Relaxed structures from a DFT study of N on O's site in amorphous In-Zn oxide (In:Zn = 2:1)

They can include metastable forms and reference structures, such as a clean host or a free molecule. Learned potentials proposed many of the starting structures, and made any amorphous part.

A periodic cell (In48NO95Zn24, charge +1), relaxed in r2SCAN:
168
Lattice="13.0295 0 0 0 13.0295 0 0 0 13.0295" pbc="T T T"
In 7.215 11.329 0.017
In 9.018 6.413 0.137
O 0.527 11.872 0.127
O 0.105 2.38 0.214
O 10.954 5.461 0.34
O 9.363 2.76 0.402
N 6.847 6.568 0.589
O 0.411 6.782 0.598
In 2.111 2.374 0.722
Zn 1.756 5.374 0.769
O 3.324 6.7 0.809
O 10.117 8.162 0.876
O 4.226 2.025 0.996
In 8.005 1.321 1.14
O 5.04 9.824 1.113
In 12.511 10.367 1.053
Zn 4.783 0.168 1.249
In 12.442 0.593 1.224
Zn 2.187 12.004 1.217
In 1.791 8.263 1.434
In 6.991 4.478 1.514
In 10.719 3.784 1.633
In 6.513 8.405 1.612
O 7.858 10.115 1.629
O 6.616 12.633 1.616
In 11.711 6.881 1.815
O 1.489 0.729 1.918
O 2.371 4.073 2.006
O 11.568 11.867 2.074
O 8.897 5.123 2.163
O 12.772 8.785 2.327
O 2.145 10.238 2.271
O 6.765 2.462 2.427
O 11.47 2.017 2.463
Zn 9.35 9.048 2.572
Zn 4.755 2.862 2.651
O 3.863 12.339 2.706
In 3.953 6.296 2.772
O 5.411 4.757 2.891
O 11.873 5.019 2.905
O 8.876 0.43 3.032
In 4.288 10.27 3.006
O 7.884 7.846 3.164
O 2.114 7.227 3.28
O 5.045 8.049 3.265
In 7.577 11.65 3.326
O 10.559 7.647 3.483
Zn 2.564 0.516 3.558
Zn 10.518 11.889 3.602
Zn 2.337 3.826 3.917
O 3.427 2.224 3.964
In 9.031 6.202 3.981
O 9.29 10.495 4.04
Zn 1.626 10.729 4.119
In 10.487 1.698 4.21
O 6.121 10.414 4.241
In 7.323 1.754 4.346
In 12.193 8.581 4.41
O 8.918 3.01 4.562
O 3.59 5.381 4.704
In 6.549 8.322 4.73
O 1.408 12.544 4.742
In 12.167 4.711 4.931
O 3.52 10.457 4.954
O 11.209 12.967 5.043
In 5.587 4.907 5.136
O 6.992 12.884 5.126
O 7.168 6.242 5.163
In 1.817 6.483 5.224
O 12.773 6.745 5.291
O 0.738 9.549 5.33
O 5.881 2.876 5.408
O 1.248 4.338 5.44
Zn 12.98 0.448 5.646
O 10.232 5.562 5.599
Zn 5.266 11.682 5.6
Zn 4.231 1.864 5.677
O 11.498 2.897 5.66
Zn 9.306 9.789 5.937
O 11.099 9.098 6.153
O 4.125 0.064 6.272
O 7.779 8.592 6.377
In 9.574 3.641 6.486
In 3.115 9.22 6.505
Zn 2.351 12.455 6.497
O 1.211 1.466 6.745
In 11.296 7.019 7.021
O 2.382 7.349 7.046
Zn 10.645 12.621 7.012
O 9.34 1.06 7.135
O 7.723 4.254 7.123
O 4.917 8.368 7.172
O 9.191 11.258 7.248
In 1.974 3.462 7.283
O 5.418 5.429 7.255
In 12.918 10.147 7.26
In 7.609 12.801 7.261
In 7.552 6.321 7.354
O 2.02 10.708 7.414
O 12.538 12.245 7.356
O 3.91 2.675 7.489
Zn 6.496 9.469 7.518
O 5.954 11.342 7.488
In 5.992 3.336 7.78
O 12.639 5.442 7.77
O 6.349 1.262 8.028
O 9.486 6.813 8.012
O 12.709 8.23 8.113
Zn 4.407 0.711 8.197
In 4.153 6.677 8.318
O 10.12 3.736 8.452
Zn 1.022 6.632 8.46
In 0.598 0.75 8.636
O 2.614 5.218 8.64
Zn 9.919 1.81 8.809
In 12.081 3.845 8.936
O 2.634 13.014 8.867
O 1.099 3.033 9.188
O 11.847 1.669 9.288
O 7.179 9.619 9.323
In 9.137 10.72 9.328
Zn 2.204 11.002 9.311
O 7.008 6.532 9.49
O 7.74 12.388 9.55
O 0.374 10.486 9.721
In 5.795 11.314 9.718
O 6.241 3.225 9.864
O 10.236 9.078 9.905
In 9.372 6.851 10.029
O 10.708 12.037 9.95
O 5.058 0.25 10.242
In 6.933 1.295 10.246
In 12.375 8.639 10.18
O 3.783 10.653 10.267
In 2.528 4.061 10.443
O 0.962 7.215 10.361
O 4.284 7.546 10.374
O 9.014 1.877 10.511
In 6.485 8.231 10.739
O 0.825 0.356 10.767
In 3.043 0.293 10.984
O 11.614 3.868 11.041
In 6.664 4.888 10.969
O 11.265 6.975 10.957
Zn 2.475 8.102 10.973
In 12.483 11.762 11.184
In 12.497 1.95 11.349
O 4.353 4.712 11.296
O 8.762 5.183 11.365
In 9.526 13.025 11.383
Zn 9.63 3.45 11.554
O 8.418 7.919 11.636
O 2.999 2.291 11.655
O 6.047 10.227 11.672
In 12.547 5.676 11.875
O 1.353 4.706 12.014
O 8.98 11.047 11.98
In 9.956 9.255 12.087
O 11.968 9.829 12.125
Zn 4.173 6.387 12.171
O 7.592 0.382 12.296
O 11.364 0.388 12.318
O 6.141 6.641 12.313
Zn 4.748 3.023 12.368
In 4.016 10.316 12.362
O 2.349 9.113 12.57
O 6.544 3.587 12.721
O 3.579 12.341 12.812

A periodic cell (In48NO95Zn24, charge +1), relaxed in HSE06:
168
Lattice="13.0295 0 0 0 13.0295 0 0 0 13.0295" pbc="T T T"
In 7.231 11.334 0.02
In 8.999 6.426 0.126
O 0.509 11.86 0.132
O 0.137 2.345 0.19
O 10.921 5.468 0.345
O 9.339 2.768 0.418
N 6.851 6.581 0.577
O 0.392 6.77 0.609
In 2.116 2.344 0.741
Zn 1.752 5.363 0.752
O 3.32 6.671 0.813
O 10.102 8.16 0.855
O 4.226 2.018 0.996
O 5.019 9.794 1.129
In 12.483 10.373 1.056
Zn 4.773 0.151 1.244
In 12.439 0.596 1.217
In 8.01 1.312 1.154
Zn 2.173 11.98 1.216
In 1.783 8.251 1.429
In 6.984 4.49 1.512
In 6.507 8.403 1.606
O 7.83 10.109 1.629
O 6.614 12.626 1.609
In 10.669 3.802 1.651
In 11.696 6.89 1.802
O 1.481 0.71 1.922
O 2.328 4.045 1.996
O 11.564 11.882 2.066
O 8.874 5.12 2.183
O 12.76 8.79 2.313
O 2.151 10.215 2.278
O 11.446 2.029 2.437
O 6.783 2.461 2.436
Zn 9.338 9.057 2.559
Zn 4.773 2.853 2.65
O 3.86 12.314 2.7
In 3.962 6.305 2.768
O 5.409 4.759 2.878
O 11.83 5.032 2.905
O 8.871 0.413 3.022
In 4.279 10.256 3.012
O 7.887 7.84 3.152
O 2.126 7.224 3.273
O 5.066 8.035 3.271
In 7.557 11.649 3.319
O 10.553 7.646 3.456
Zn 2.576 0.507 3.55
Zn 10.468 11.948 3.567
Zn 2.352 3.82 3.912
O 3.44 2.217 3.965
In 9.033 6.214 3.977
O 9.275 10.514 4.021
Zn 1.637 10.709 4.127
In 10.534 1.733 4.218
O 6.113 10.415 4.234
In 7.342 1.748 4.348
In 12.168 8.565 4.403
O 8.937 2.973 4.589
O 3.604 5.381 4.686
In 6.575 8.325 4.703
O 1.438 12.533 4.749
In 12.173 4.745 4.919
O 3.521 10.394 4.965
O 11.211 12.992 5.029
In 5.59 4.909 5.133
O 7.004 12.889 5.128
O 7.168 6.241 5.165
In 1.83 6.477 5.208
O 12.79 6.747 5.284
O 0.647 9.601 5.307
O 5.901 2.886 5.393
O 1.261 4.343 5.448
O 11.505 2.95 5.647
O 10.23 5.584 5.589
Zn 5.287 11.679 5.609
Zn 13 0.395 5.651
Zn 4.262 1.858 5.673
Zn 9.289 9.791 5.921
O 11.053 9.044 6.128
O 4.137 0.057 6.273
O 7.742 8.601 6.366
In 9.586 3.678 6.479
Zn 2.369 12.442 6.501
In 3.152 9.218 6.56
O 1.209 1.453 6.765
In 11.278 7.034 7.032
O 2.388 7.349 7.011
Zn 10.635 12.61 6.987
O 7.732 4.251 7.127
O 9.334 1.03 7.161
In 12.921 10.151 7.237
In 1.989 3.449 7.279
O 5.424 5.426 7.252
O 4.892 8.377 7.301
O 9.185 11.243 7.256
In 7.611 12.796 7.274
In 7.543 6.304 7.363
O 2.019 10.693 7.417
O 12.531 12.229 7.354
O 3.925 2.679 7.474
Zn 6.497 9.464 7.547
O 5.964 11.343 7.504
In 6.007 3.332 7.782
O 12.609 5.482 7.808
O 6.356 1.262 8.032
O 9.467 6.808 8.021
O 12.676 8.274 8.098
Zn 4.414 0.709 8.196
In 4.159 6.654 8.342
O 10.15 3.722 8.426
Zn 1.022 6.662 8.439
In 0.599 0.749 8.641
O 2.627 5.219 8.637
Zn 9.936 1.812 8.81
In 12.089 3.858 8.945
O 2.639 13.016 8.888
O 1.104 3.058 9.17
O 11.869 1.678 9.29
O 7.184 9.624 9.349
In 9.145 10.721 9.325
Zn 2.207 11.014 9.318
O 6.998 6.521 9.493
O 7.734 12.375 9.562
In 5.796 11.305 9.737
O 0.382 10.5 9.756
O 6.271 3.222 9.862
O 10.242 9.084 9.917
In 9.388 6.848 10.032
O 10.7 12.026 9.976
In 6.94 1.284 10.234
In 12.388 8.653 10.171
O 5.064 0.239 10.251
O 1.017 7.316 10.296
O 3.791 10.607 10.271
In 2.513 4.079 10.444
O 4.316 7.535 10.392
O 9.013 1.861 10.509
In 6.489 8.22 10.733
O 0.823 0.352 10.759
O 11.303 6.955 10.905
Zn 2.516 8.19 10.935
In 3.044 0.319 10.989
O 11.609 3.85 11.044
In 6.665 4.887 10.968
In 12.482 11.76 11.195
In 12.494 1.937 11.345
O 4.34 4.71 11.286
O 8.76 5.189 11.362
In 9.528 13.021 11.392
Zn 9.611 3.44 11.562
O 8.429 7.915 11.617
O 2.981 2.302 11.658
O 6.055 10.234 11.694
In 12.504 5.654 11.897
O 1.327 4.754 11.977
O 9.001 11.056 12.026
In 9.952 9.262 12.076
O 11.955 9.831 12.135
Zn 4.186 6.392 12.168
O 7.614 0.383 12.313
O 11.363 0.394 12.314
O 6.159 6.642 12.324
Zn 4.732 3.043 12.375
In 4.032 10.324 12.376
O 2.39 9.103 12.594
O 6.526 3.626 12.728
O 3.563 12.337 12.798

A periodic cell (In48NO95Zn24, net moment 1 μB), relaxed in r2SCAN:
168
Lattice="13.0295 0 0 0 13.0295 0 0 0 13.0295" pbc="T T T"
In 9.072 6.32 0.118
O 0.412 11.777 0.112
O 0.187 2.267 0.242
O 9.44 2.703 0.332
O 10.988 5.362 0.338
O 0.414 6.743 0.618
In 7.708 1.609 0.771
In 2.183 2.233 0.761
Zn 1.722 5.281 0.814
N 7.01 6.381 0.761
O 10.198 8.033 0.831
O 4.293 1.944 1.033
O 3.219 6.607 0.951
O 8.132 9.821 1.045
In 12.304 10.31 1.018
O 5.357 10.267 1.139
Zn 2.097 11.879 1.065
In 12.425 0.542 1.249
Zn 4.824 0.04 1.325
In 6.502 8.404 1.299
In 1.783 8.265 1.446
In 7.002 4.462 1.649
O 6.841 12.733 1.596
In 10.727 3.716 1.673
In 11.723 6.826 1.819
O 1.546 0.559 1.936
O 2.303 3.945 2.022
O 11.492 11.849 2.084
O 8.969 5.012 2.248
O 12.809 8.803 2.311
O 2.29 10.271 2.26
O 11.495 1.975 2.528
O 6.776 2.475 2.472
Zn 9.31 9.02 2.502
Zn 4.734 2.826 2.693
O 5.339 4.746 2.911
O 11.921 4.988 2.913
In 3.938 6.373 2.868
In 4.39 10.331 2.986
O 4.228 12.455 3.03
O 7.84 7.845 3.06
O 5.061 8.143 3.053
O 8.971 0.418 3.394
O 2.109 7.341 3.38
In 7.577 11.812 3.437
O 10.564 7.667 3.46
Zn 2.654 0.425 3.583
Zn 10.471 11.945 3.652
Zn 2.29 3.802 3.931
O 9.233 10.479 3.943
O 3.395 2.221 3.983
In 9.019 6.243 3.965
Zn 1.68 10.725 4.105
O 6.205 10.432 4.222
In 10.523 1.698 4.329
In 7.401 1.785 4.373
In 12.205 8.593 4.392
O 8.955 3.08 4.608
In 6.512 8.324 4.643
O 3.568 5.413 4.743
O 1.498 12.512 4.829
In 12.155 4.727 4.947
O 3.562 10.473 4.932
In 5.569 4.904 5.116
O 7.152 6.233 5.105
O 11.305 12.939 5.089
O 6.889 12.949 5.173
In 1.771 6.477 5.255
O 12.739 6.763 5.31
O 0.769 9.54 5.316
O 5.897 2.889 5.407
O 1.235 4.357 5.453
Zn 5.202 11.742 5.535
O 10.222 5.621 5.607
Zn 0.027 0.418 5.677
Zn 4.235 1.874 5.67
O 11.491 2.953 5.735
Zn 9.299 9.78 5.882
O 11.112 9.118 6.131
O 4.093 0.101 6.306
O 7.797 8.558 6.3
In 3.118 9.172 6.406
In 9.573 3.728 6.521
Zn 2.391 12.349 6.624
O 5.001 8.286 6.739
O 1.115 1.587 6.774
In 11.271 7.02 7.04
Zn 10.682 12.556 7.044
O 9.382 1.02 7.098
O 2.339 7.347 7.074
O 7.737 4.312 7.212
O 5.426 5.439 7.217
O 9.186 11.222 7.224
In 7.616 12.794 7.226
In 1.944 3.491 7.336
In 7.524 6.386 7.315
In 12.919 10.099 7.267
Zn 6.47 9.467 7.395
O 5.902 11.325 7.426
O 12.593 12.2 7.386
O 3.9 2.718 7.475
O 2.04 10.559 7.466
In 5.984 3.366 7.757
O 12.673 5.434 7.778
O 6.388 1.318 7.961
O 9.445 6.826 8.022
Zn 4.367 0.789 8.183
In 4.126 6.699 8.174
O 12.64 8.213 8.171
O 10.159 3.732 8.475
Zn 0.993 6.65 8.547
In 0.607 0.75 8.642
O 2.644 5.205 8.701
O 2.564 12.953 8.749
Zn 9.966 1.79 8.753
In 12.12 3.838 8.957
O 7.103 9.587 9.219
O 11.872 1.66 9.313
O 1.134 3.034 9.285
In 9.073 10.722 9.353
Zn 2.113 10.913 9.353
O 7.698 12.406 9.418
O 6.938 6.51 9.551
In 5.731 11.373 9.614
O 0.287 10.421 9.76
O 6.099 3.217 9.876
O 4.167 7.815 9.924
O 10.682 12.082 9.853
In 9.279 6.922 10.043
O 10.092 9.046 10
O 5.003 0.332 10.088
In 6.921 1.302 10.128
In 12.235 8.614 10.252
O 9.002 1.919 10.439
O 3.65 10.941 10.414
In 2.632 4.069 10.504
O 0.901 7.214 10.451
In 6.324 8.298 10.663
O 0.872 0.296 10.787
O 11.218 6.852 10.88
Zn 2.529 8.039 10.944
In 3.082 0.14 10.972
In 6.698 4.821 10.955
O 11.678 3.837 11.063
In 12.407 11.752 11.156
In 9.527 0.07 11.317
O 8.739 5.135 11.339
In 12.59 1.934 11.356
Zn 9.728 3.452 11.504
O 4.534 4.853 11.526
O 6.046 10.498 11.503
O 3.109 2.261 11.639
O 8.248 7.848 11.68
O 8.882 11.153 11.754
In 12.591 5.685 11.857
O 1.392 4.674 12.024
O 7.461 0.429 12.109
O 11.718 9.854 12.114
In 9.644 9.319 12.248
O 11.362 0.392 12.284
Zn 4.808 2.947 12.397
In 4.146 10.181 12.399
Zn 4.405 6.451 12.508
O 5.293 8.102 12.472
O 2.396 9.053 12.578
O 6.641 3.397 12.81
O 3.611 12.292 12.905
In 7.174 11.393 13.001

A periodic cell (In48NO95Zn24, net moment 1 μB), relaxed in HSE06:
168
Lattice="13.0295 0 0 0 13.0295 0 0 0 13.0295" pbc="T T T"
In 9.084 6.34 0.074
O 0.407 11.773 0.118
O 0.22 2.235 0.218
O 9.418 2.717 0.339
O 10.966 5.364 0.335
O 0.404 6.738 0.617
In 7.685 1.63 0.754
In 2.189 2.21 0.779
Zn 1.72 5.274 0.801
N 7.072 6.39 0.792
O 10.198 8.039 0.811
O 3.224 6.595 0.949
O 4.291 1.939 1.031
O 8.115 9.809 1.027
In 12.3 10.317 1.018
O 5.337 10.246 1.145
Zn 2.091 11.863 1.077
In 12.426 0.547 1.244
Zn 4.817 0.025 1.326
In 6.504 8.404 1.278
In 1.778 8.254 1.455
O 6.844 12.727 1.59
In 10.694 3.731 1.683
In 7.016 4.471 1.658
In 11.715 6.827 1.797
O 1.54 0.551 1.943
O 2.281 3.926 2.012
O 11.501 11.858 2.076
O 8.964 4.973 2.302
O 12.805 8.806 2.294
O 2.3 10.251 2.272
O 11.474 1.984 2.502
O 6.787 2.474 2.471
Zn 9.312 9.023 2.482
Zn 4.745 2.83 2.688
O 5.347 4.752 2.903
O 11.911 4.997 2.899
In 3.955 6.381 2.857
O 7.87 7.832 3.046
In 4.391 10.315 2.992
O 4.213 12.428 3.024
O 5.094 8.13 3.06
O 8.969 0.418 3.405
O 2.122 7.326 3.371
O 10.574 7.655 3.433
In 7.575 11.828 3.439
Zn 2.657 0.422 3.586
Zn 10.461 11.965 3.632
Zn 2.308 3.803 3.928
O 9.223 10.491 3.925
O 3.408 2.218 3.984
In 9.031 6.244 3.961
Zn 1.708 10.698 4.13
O 6.212 10.437 4.208
In 10.537 1.709 4.315
In 7.407 1.784 4.369
In 12.195 8.563 4.38
O 8.962 3.043 4.64
In 6.576 8.341 4.592
O 3.584 5.423 4.722
O 1.523 12.496 4.841
In 12.167 4.746 4.923
O 3.583 10.398 4.952
In 5.573 4.914 5.115
O 7.148 6.246 5.103
O 11.307 12.958 5.075
O 6.898 12.956 5.174
In 1.791 6.479 5.25
O 12.761 6.756 5.309
O 0.702 9.564 5.293
O 5.911 2.905 5.391
O 1.254 4.364 5.464
Zn 5.215 11.73 5.545
O 10.23 5.637 5.596
Zn 0.04 0.383 5.674
Zn 4.266 1.866 5.664
O 11.495 2.986 5.694
Zn 9.291 9.781 5.878
O 11.085 9.074 6.104
O 4.105 0.093 6.305
O 7.765 8.572 6.287
In 9.589 3.754 6.507
In 3.166 9.173 6.49
Zn 2.399 12.355 6.639
O 1.104 1.576 6.786
O 4.977 8.282 6.929
In 11.256 7.028 7.041
Zn 10.673 12.544 7.018
O 9.378 0.987 7.123
O 2.341 7.341 7.064
O 7.746 4.319 7.196
O 5.423 5.43 7.219
In 12.914 10.091 7.223
O 9.179 11.208 7.235
In 7.615 12.791 7.233
In 1.961 3.468 7.329
In 7.505 6.376 7.314
Zn 6.478 9.467 7.429
O 5.912 11.329 7.443
O 12.583 12.175 7.384
O 3.915 2.717 7.461
O 2.024 10.549 7.465
In 6.006 3.363 7.745
O 12.625 5.469 7.818
O 6.398 1.32 7.96
O 9.422 6.833 8.016
Zn 4.375 0.792 8.18
In 4.122 6.672 8.217
O 12.608 8.251 8.162
O 10.182 3.708 8.443
Zn 0.975 6.668 8.532
In 0.601 0.748 8.644
O 2.644 5.187 8.7
Zn 9.975 1.782 8.757
O 2.556 12.957 8.75
In 12.123 3.839 8.96
O 11.886 1.662 9.323
O 1.129 3.046 9.259
O 7.097 9.6 9.258
In 9.076 10.742 9.361
Zn 2.098 10.935 9.353
O 7.691 12.404 9.423
O 6.924 6.512 9.551
In 5.735 11.378 9.632
O 0.295 10.42 9.817
O 6.146 3.216 9.857
O 10.677 12.082 9.889
In 9.279 6.939 10.029
O 4.144 7.738 9.997
O 10.085 9.065 9.996
O 5.003 0.335 10.084
In 6.93 1.297 10.12
In 12.216 8.634 10.243
O 9.008 1.905 10.444
O 0.865 7.241 10.43
O 3.652 10.939 10.409
In 2.612 4.065 10.5
In 6.322 8.289 10.664
O 0.873 0.295 10.779
In 6.693 4.821 10.938
O 11.199 6.877 10.896
In 3.085 0.146 10.972
Zn 2.48 8.054 10.957
O 11.685 3.837 11.059
In 12.407 11.755 11.172
In 9.531 0.074 11.337
O 8.726 5.142 11.32
In 12.586 1.927 11.353
Zn 9.718 3.456 11.507
O 4.538 4.85 11.508
O 6.035 10.521 11.523
O 3.1 2.268 11.633
O 8.26 7.854 11.658
In 12.573 5.699 11.849
O 8.884 11.168 11.78
O 1.382 4.72 11.992
O 7.463 0.441 12.111
O 11.699 9.871 12.129
In 9.64 9.328 12.236
O 11.364 0.403 12.289
Zn 4.791 2.974 12.407
In 4.146 10.188 12.4
Zn 4.365 6.473 12.459
O 5.329 8.087 12.473
O 2.422 9.043 12.605
O 6.629 3.422 12.827
O 3.595 12.289 12.897
In 7.179 11.395 13.004

A periodic cell (In48NO95Zn24, charge -1), relaxed in r2SCAN:
168
Lattice="13.0295 0 0 0 13.0295 0 0 0 13.0295" pbc="T T T"
In 8.864 6.369 0.135
In 7.205 11.371 0.087
O 0.463 11.858 0.162
O 0.198 2.286 0.257
O 9.403 2.718 0.29
O 10.861 5.436 0.301
N 6.647 6.455 0.465
O 0.386 6.675 0.639
In 7.657 1.643 0.772
In 2.187 2.257 0.781
Zn 1.81 5.306 0.782
O 9.99 8.099 0.847
O 3.276 6.656 0.926
O 4.294 1.93 1.057
In 12.425 10.366 1.086
O 5.135 9.889 1.183
Zn 2.137 11.874 1.177
In 12.44 0.574 1.268
Zn 4.783 0.022 1.378
In 1.75 8.256 1.403
In 10.627 3.762 1.631
In 6.879 4.587 1.574
In 6.495 8.311 1.598
O 6.743 12.767 1.619
O 7.838 10.093 1.665
In 11.641 6.854 1.769
O 1.56 0.598 1.981
O 2.33 3.971 2.045
O 8.847 5.106 2.149
O 11.534 11.879 2.119
O 12.728 8.748 2.286
O 2.215 10.242 2.354
O 11.449 2.026 2.471
O 6.794 2.532 2.474
Zn 9.277 9.021 2.6
Zn 4.764 2.796 2.712
O 5.298 4.733 2.908
O 11.752 5.019 2.913
In 3.857 6.319 2.874
O 4.161 12.322 3.041
In 4.319 10.193 3.112
O 7.825 7.8 3.198
O 5.03 8.017 3.243
O 2.021 7.274 3.317
O 8.964 0.348 3.362
O 10.51 7.624 3.446
In 7.595 11.639 3.364
Zn 2.664 0.408 3.613
Zn 10.494 11.933 3.676
O 3.429 2.192 4.008
Zn 2.311 3.776 3.964
In 9.018 6.167 3.997
O 9.334 10.446 4.059
In 7.412 1.69 4.322
In 10.522 1.7 4.269
O 6.18 10.356 4.292
Zn 1.728 10.66 4.254
In 12.092 8.568 4.405
O 8.933 3.043 4.603
O 3.542 5.343 4.735
In 6.47 8.241 4.816
In 12.146 4.725 4.925
O 1.556 12.511 4.886
In 5.553 4.84 5.088
O 3.543 10.267 5.124
O 11.341 12.984 5.074
O 7.187 6.117 5.151
In 1.767 6.493 5.231
O 6.942 12.856 5.17
O 12.722 6.754 5.308
O 0.451 9.745 5.265
O 5.946 2.827 5.408
O 1.216 4.346 5.461
Zn 5.253 11.642 5.576
Zn 0.072 0.414 5.701
Zn 4.285 1.803 5.682
O 11.488 2.938 5.689
O 10.219 5.585 5.653
Zn 9.319 9.73 5.925
O 11.055 8.975 6.24
O 4.171 0.029 6.328
O 7.898 8.468 6.381
In 9.58 3.661 6.528
Zn 2.468 12.269 6.628
O 5.252 8.165 6.677
O 1.107 1.619 6.81
In 3.379 9.127 6.902
O 2.416 7.253 6.995
Zn 10.697 12.608 6.978
O 9.379 1.028 7.137
In 11.312 6.983 7.103
O 5.43 5.322 7.162
O 9.228 11.234 7.216
In 7.628 12.766 7.237
In 1.999 3.497 7.346
In 7.528 6.324 7.331
In 12.894 10.105 7.276
O 7.798 4.26 7.353
O 12.568 12.214 7.416
O 3.929 2.654 7.472
Zn 6.597 9.415 7.48
O 1.995 10.555 7.468
O 5.937 11.249 7.508
In 6.01 3.314 7.763
O 12.732 5.473 7.858
O 6.412 1.265 8.002
O 9.448 6.744 8.102
Zn 4.395 0.746 8.22
O 12.724 8.22 8.203
In 4.292 6.621 8.261
O 10.242 3.693 8.464
Zn 1.148 6.691 8.518
In 0.658 0.723 8.658
O 2.775 5.174 8.743
Zn 10.019 1.766 8.796
O 2.619 12.939 8.767
In 12.189 3.822 8.96
O 3.697 8.453 9.05
O 11.921 1.636 9.345
O 1.177 3.053 9.299
O 7.226 9.604 9.295
In 9.176 10.709 9.286
Zn 2.209 10.851 9.358
O 6.439 6.543 9.486
O 7.769 12.364 9.49
In 5.801 11.357 9.715
O 0.363 10.475 9.795
O 6.145 3.217 9.889
O 10.245 9.067 9.976
O 10.691 12.02 9.99
O 5.065 0.321 10.149
In 9.5 6.906 10.089
In 6.969 1.303 10.157
In 12.505 8.612 10.299
O 1.097 7.185 10.448
O 9.041 1.883 10.468
In 2.66 4.08 10.55
O 3.709 11.01 10.473
In 6.44 8.337 10.736
O 0.913 0.311 10.806
Zn 2.739 8.1 10.852
In 3.117 0.124 11.015
In 6.596 4.883 10.969
O 11.365 6.949 10.973
O 11.659 3.847 11.066
In 12.483 11.764 11.215
O 8.686 5.195 11.274
In 9.539 0.026 11.415
In 12.61 1.944 11.374
Zn 9.685 3.484 11.473
O 4.481 4.821 11.589
O 8.333 7.893 11.602
O 4.607 8.044 11.644
O 6.103 10.419 11.639
O 3.108 2.227 11.666
In 12.603 5.627 11.915
O 7.497 0.394 12.14
O 1.375 4.587 12.066
In 9.887 9.283 12.121
O 11.914 9.813 12.165
O 9.04 11.131 12.167
O 11.398 0.407 12.308
Zn 4.793 2.938 12.409
In 4.066 10.134 12.418
O 2.21 9.155 12.573
Zn 4.745 6.433 12.723
O 6.629 3.4 12.811
O 3.624 12.256 12.962
